Relaxed structures from a DFT study of Cl at the Σ5 (210)[001] symmetric tilt grain boundary in fcc Cu

They can include metastable forms and reference structures, such as a clean host or a free molecule. Learned potentials proposed many of the starting structures, and made any amorphous part.

A bicrystal and its third vector (ClCu29), relaxed in r2SCAN:
30
Lattice="3.5757 0 0 -1.7878 3.9977 0.0002 -0.0002 0.0013 26.4194" pbc="T T T"
Cu 0.893 2.322 1.078
Cu 2.681 0.735 1.605
Cu -0.895 3.169 2.505
Cu 0.893 1.529 3.344
Cu 0.893 3.951 4.088
Cu -0.895 2.351 4.908
Cu 0.893 0.749 5.724
Cu 0.893 3.158 6.483
Cu 2.681 1.566 7.309
Cu -0.895 3.949 8.113
Cu 0.893 2.369 8.915
Cu 2.681 0.807 9.648
Cu -0.894 3.199 10.488
Cl 0.893 3.684 12.036
Cu 0.893 3.966 14.277
Cu 0.893 1.546 15.062
Cu -0.895 3.123 15.78
Cu 2.681 0.727 16.59
Cu 0.893 2.336 17.417
Cu -0.895 3.921 18.208
Cu 2.681 1.52 18.992
Cu 0.893 3.121 19.808
Cu 0.893 0.718 20.597
Cu -0.895 2.323 21.395
Cu 0.893 3.922 22.213
Cu 0.893 1.509 22.968
Cu -0.895 3.148 23.807
Cu 2.681 0.716 24.691
Cu 0.893 2.303 25.235
Cu -0.895 3.858 26.357
